Relaxed point defects in InBiS2 (R-3m)

Each is one defect in a periodic cell, named by the atoms that it adds and removes. Nearby atoms may have rearranged, and its site needn't be the most stable one. Unless it was free, the lattice is the bulk crystal's, which may come from another functional.

One In vacancy (Bi12In11S24), relaxed in r2SCAN:
47
Lattice="-8.2299 2.3758 -7.1612 -2.0575 -8.3152 -7.1612 8.2299 4.7516 28.6448" pbc="T T T"
S -6.165 -5.935 -9.134
S -8.222 -2.372 -9.134
In -4.09 -4.795 -7.161
In -6.198 -1.144 -7.161
S -6.184 -3.57 -5.194
Bi -2.064 -5.954 -3.6
Bi -4.096 -2.365 -3.573
Bi -6.188 1.19 -3.6
S -4.108 -4.753 -1.959
S -6.17 -1.181 -1.959
S -2.075 -1.198 -2.005
In -2.002 -3.497 -0.005
In -4.029 0.015 -0.005
S -4.1 -2.367 1.948
S 0.012 -2.408 2.007
S -2.079 1.215 2.007
Bi 0.008 -4.741 3.579
Bi -2.06 -1.19 3.55
Bi -4.102 2.377 3.579
S -2.066 -3.555 5.187
S -4.112 -0.012 5.187
S -0.004 -0.002 5.177
In -4.109 -2.373 7.142
In 0.006 -2.386 7.161
In -2.063 1.198 7.161
In 2.052 1.185 7.181
S -2.053 -1.186 9.145
S 2.054 -1.176 9.136
S 0.009 2.367 9.136
Bi 2.045 -3.565 10.743
Bi -2.065 3.553 10.743
Bi 0.003 0.002 10.772
S 0.022 -2.403 12.315
S -2.07 1.22 12.315
S 2.043 1.18 12.374
In 1.972 -1.203 14.327
In -0.056 2.309 14.327
In 4.115 2.376 14.322
S 0.018 0.01 16.327
S 4.113 -0.007 16.281
S 2.05 3.565 16.281
Bi 4.131 -2.378 17.922
Bi 2.039 1.177 17.896
Bi 0.006 4.766 17.922
S 4.126 2.382 19.517
S 6.165 1.184 23.456
S 4.108 4.747 23.456
